Relaxed structures: Mg2C

The amount of Rh in Mg2C was varied, by putting it in place of one Mg atom in cells of 60, 39 and 24 atoms. In each cell the atoms and the lattice relaxed.

Rh substituting for Mg in Mg2C (Fm-3m), 2.5% Rh, spin-polarized, relaxed in r2SCAN (doubtful: the cell's symmetry or starting geometry may have kept it from a lower structure):
{"group": "I-4", "cell": {"a": 12.115, "c": 10.837}, "sites": [["C", "8g", 0.0494, 0.8494, 0.375], ["C", "8g", 0.0495, 0.8502, 0.8751], ["C", "8g", 0.0505, 0.3499, 0.6246], ["C", "8g", 0.0511, 0.3472, 0.1222], ["C", "8g", 0.2493, 0.2502, 0.3749], ["Mg", "2a", 0, 0, 0], ["Mg", "2b", 0, 0, 0.5], ["Mg", "2d", 0, 0.5, 0.75], ["Mg", "4e", 0, 0, 0.2501], ["Mg", "4f", 0, 0.5, 0.0055], ["Mg", "8g", 0.0967, 0.6943, 0.25], ["Mg", "8g", 0.0981, 0.7, 0.7499], ["Mg", "8g", 0.0995, 0.2001, 0.4996], ["Mg", "8g", 0.0999, 0.1994, 0.9986], ["Mg", "8g", 0.1001, 0.701, 0.5007], ["Mg", "8g", 0.1008, 0.1991, 0.25], ["Mg", "8g", 0.101, 0.7001, 0.9991], ["Mg", "8g", 0.1036, 0.1992, 0.749], ["Rh", "2c", 0, 0.5, 0.25]]}

Rh substituting for Mg in Mg2C (Fm-3m), 2.5% Rh, spin-polarized, relaxed in PBEsol (doubtful: the cell's symmetry or starting geometry may have kept it from a lower structure):
{"group": "I-4", "cell": {"a": 12.112, "c": 10.834}, "sites": [["C", "8g", 0.0493, 0.8494, 0.3749], ["C", "8g", 0.0495, 0.8501, 0.8751], ["C", "8g", 0.0505, 0.3499, 0.6246], ["C", "8g", 0.0507, 0.3485, 0.1234], ["C", "8g", 0.2495, 0.2501, 0.3751], ["Mg", "2a", 0, 0, 0], ["Mg", "2b", 0, 0, 0.5], ["Mg", "2d", 0, 0.5, 0.75], ["Mg", "4e", 0, 0, 0.2501], ["Mg", "4f", 0, 0.5, 0.0058], ["Mg", "8g", 0.0965, 0.6941, 0.25], ["Mg", "8g", 0.098, 0.7, 0.7499], ["Mg", "8g", 0.0997, 0.1999, 0.4999], ["Mg", "8g", 0.0997, 0.7009, 0.5005], ["Mg", "8g", 0.0998, 0.1997, 0.9991], ["Mg", "8g", 0.1008, 0.1993, 0.2504], ["Mg", "8g", 0.1012, 0.7, 0.9992], ["Mg", "8g", 0.1037, 0.1991, 0.7493], ["Rh", "2c", 0, 0.5, 0.25]]}

Rh substituting for Mg in Mg2C (Fm-3m), 3.85% Rh, spin-polarized, relaxed in r2SCAN (doubtful: the cell's symmetry or starting geometry may have kept it from a lower structure):
{"group": "R3", "cell": {"a": 13.812, "c": 9.379}, "sites": [["C", "3a", 0, 0, 0.4653], ["C", "9b", 0.0258, 0.5892, 0.1272], ["C", "9b", 0.051, 0.1784, 0.7955], ["C", "9b", 0.1022, 0.3589, 0.1285], ["C", "9b", 0.1837, 0.1316, 0.1267], ["Mg", "3a", 0, 0, 0.7131], ["Mg", "9b", 0.0218, 0.5873, 0.8753], ["Mg", "9b", 0.0266, 0.5902, 0.3777], ["Mg", "9b", 0.0489, 0.1745, 0.052], ["Mg", "9b", 0.0504, 0.1797, 0.5451], ["Mg", "9b", 0.1005, 0.3548, 0.8811], ["Mg", "9b", 0.1024, 0.3582, 0.3778], ["Mg", "9b", 0.1748, 0.1259, 0.3718], ["Mg", "9b", 0.1795, 0.1283, 0.8778], ["Rh", "3a", 0, 0, 0.2123]]}

Rh substituting for Mg in Mg2C (Fm-3m), 3.85% Rh, spin-polarized, relaxed in PBEsol (doubtful: the cell's symmetry or starting geometry may have kept it from a lower structure):
{"group": "R3", "cell": {"a": 13.811, "c": 9.367}, "sites": [["C", "3a", 0, 0, 0.4619], ["C", "9b", 0.0256, 0.5892, 0.1272], ["C", "9b", 0.0509, 0.1783, 0.7952], ["C", "9b", 0.1021, 0.3589, 0.1285], ["C", "9b", 0.1825, 0.1309, 0.1273], ["Mg", "3a", 0, 0, 0.7119], ["Mg", "9b", 0.022, 0.5873, 0.8754], ["Mg", "9b", 0.0264, 0.59, 0.3777], ["Mg", "9b", 0.0486, 0.1739, 0.0532], ["Mg", "9b", 0.0507, 0.18, 0.5442], ["Mg", "9b", 0.1003, 0.3546, 0.8814], ["Mg", "9b", 0.1027, 0.3587, 0.3776], ["Mg", "9b", 0.1753, 0.1261, 0.3716], ["Mg", "9b", 0.179, 0.1281, 0.878], ["Rh", "3a", 0, 0, 0.2147]]}

Rh substituting for Mg in Mg2C (Fm-3m), 6.25% Rh, relaxed in r2SCAN:
{"group": "R3m", "cell": {"a": 7.519, "c": 19.684}, "sites": [["C", "3a", 0, 0, 0.0103], ["C", "3a", 0, 0, 0.5183], ["C", "9b", 0.009, 0.5045, 0.0002], ["C", "9b", 0.1681, 0.3361, 0.8322], ["Mg", "3a", 0, 0, 0.1286], ["Mg", "3a", 0, 0, 0.6278], ["Mg", "3a", 0, 0, 0.8419], ["Mg", "9b", 0.0025, 0.5012, 0.3831], ["Mg", "9b", 0.0084, 0.5042, 0.8796], ["Mg", "9b", 0.0405, 0.5203, 0.6205], ["Mg", "9b", 0.0612, 0.5306, 0.1197], ["Rh", "3a", 0, 0, 0.3433]]}

Rh substituting for Mg in Mg2C (Fm-3m), 6.25% Rh, relaxed in PBEsol:
{"group": "R3m", "cell": {"a": 7.508, "c": 19.725}, "sites": [["C", "3a", 0, 0, 0.4811], ["C", "3a", 0, 0, 0.989], ["C", "9b", 0.0028, 0.5014, 0.5012], ["C", "9b", 0.1728, 0.3456, 0.3331], ["Mg", "3a", 0, 0, 0.1594], ["Mg", "3a", 0, 0, 0.3718], ["Mg", "3a", 0, 0, 0.8713], ["Mg", "9b", 0.168, 0.336, 0.9501], ["Mg", "9b", 0.171, 0.3421, 0.4535], ["Mg", "9b", 0.188, 0.3759, 0.7133], ["Mg", "9b", 0.1979, 0.3958, 0.2136], ["Rh", "3a", 0, 0, 0.6571]]}
